Relaxed structures: GaP/In0.1875Al0.8125P on Al0.25Ga0.75P(001)

Each layer is strained to the substrate's lattice, and an alloy is one quasirandom cell.

Bulk In0.1875Al0.8125P, strained in its (001) plane (In0.1875Al0.8125P), relaxed in r2SCAN+rVV10:
{"group": "Pmm2", "cell": {"a": 7.696, "b": 7.696, "c": 11.269}, "sites": [["Al", "1b", 0, 0.5, 0.0618], ["Al", "1c", 0.5, 0, 0.0628], ["Al", "1c", 0.5, 0, 0.5632], ["Al", "1d", 0.5, 0.5, 0.0625], ["Al", "1d", 0.5, 0.5, 0.5627], ["Al", "4i", 0.2556, 0.2516, 0.8148], ["Al", "4i", 0.2565, 0.2524, 0.3102], ["In", "1a", 0, 0, 0.0627], ["In", "1a", 0, 0, 0.5625], ["In", "1b", 0, 0.5, 0.5627], ["P", "2e", 0.2624, 0, 0.6951], ["P", "2e", 0.2643, 0, 0.1931], ["P", "2f", 0.2515, 0.5, 0.185], ["P", "2f", 0.2639, 0.5, 0.6933], ["P", "2g", 0, 0.2502, 0.4215], ["P", "2g", 0, 0.2623, 0.9301], ["P", "2h", 0.5, 0.2498, 0.9415], ["P", "2h", 0.5, 0.2514, 0.4397]]}

A superlattice of the two layers (20 Al, 24 Ga, 4 In and 48 P atoms), relaxed in r2SCAN:
96
Lattice="7.6962 0 0 0 7.6962 0 0 0 33.1894" pbc="T T T"
Ga 0 0 0.616
Ga 3.848 0 0.614
Ga 0 3.848 0.625
Ga 3.848 3.848 0.652
P 1.924 0 1.979
P 5.772 0 1.979
P 1.918 3.848 1.996
P 5.779 3.848 1.996
Ga 1.922 1.921 3.348
Ga 5.774 1.921 3.348
Ga 1.922 5.775 3.348
Ga 5.774 5.775 3.348
P 0 1.922 4.71
P 3.848 1.923 4.706
P 0 5.774 4.71
P 3.848 5.773 4.706
Ga 0 0 6.069
Ga 3.848 0 6.068
Ga 0 3.848 6.069
Ga 3.848 3.848 6.068
P 1.923 0 7.427
P 5.774 0 7.427
P 1.924 3.848 7.432
P 5.772 3.848 7.432
Ga 1.922 1.921 8.791
Ga 5.774 1.921 8.791
Ga 1.922 5.776 8.791
Ga 5.774 5.776 8.791
P 3.848 1.915 10.147
P 3.848 5.781 10.147
P 0 1.922 10.157
P 0 5.775 10.157
Ga 0 0 11.525
Ga 3.848 0 11.525
Ga 0 3.848 11.516
Ga 3.848 3.848 11.485
P 1.923 0 12.891
P 5.773 0 12.891
P 1.941 3.848 12.855
P 5.755 3.848 12.855
Ga 1.937 1.941 14.235
Ga 5.759 1.941 14.235
Ga 1.937 5.755 14.234
Ga 5.759 5.755 14.234
P 3.848 1.925 15.625
P 0 2.018 15.568
P 0 5.678 15.567
P 3.848 5.771 15.625
In 0 0 17.048
Al 3.848 0 16.996
Al 0 3.848 17.035
Al 3.848 3.848 16.997
P 1.948 3.848 18.4
P 5.749 3.848 18.4
P 2.049 0 18.489
P 5.647 0 18.489
Al 1.98 1.942 19.81
Al 5.716 1.942 19.81
Al 1.98 5.754 19.81
Al 5.716 5.754 19.81
P 0 1.926 21.06
P 0 5.771 21.06
P 3.848 1.935 21.275
P 3.848 5.761 21.275
In 0 0 22.654
Al 3.848 0 22.663
In 0 3.848 22.657
Al 3.848 3.848 22.658
P 2.022 0 24.15
P 5.674 0 24.15
P 2.034 3.848 24.131
P 5.662 3.848 24.131
Al 1.975 1.936 25.5
Al 5.722 1.936 25.5
Al 1.975 5.76 25.5
Al 5.722 5.76 25.5
P 0 2.019 26.782
P 0 5.677 26.782
P 3.848 1.921 26.944
P 3.848 5.775 26.944
In 0 0 28.272
Al 3.848 0 28.321
Al 0 3.848 28.259
Al 3.848 3.848 28.313
P 1.91 3.848 29.67
P 5.786 3.848 29.67
P 2.01 0 29.77
P 5.686 0 29.77
Al 1.933 1.946 31.084
Al 5.763 1.946 31.084
Al 1.933 5.75 31.084
Al 5.763 5.75 31.084
P 0 1.929 32.438
P 0 5.768 32.438
P 3.848 1.946 32.459
P 3.848 5.75 32.459
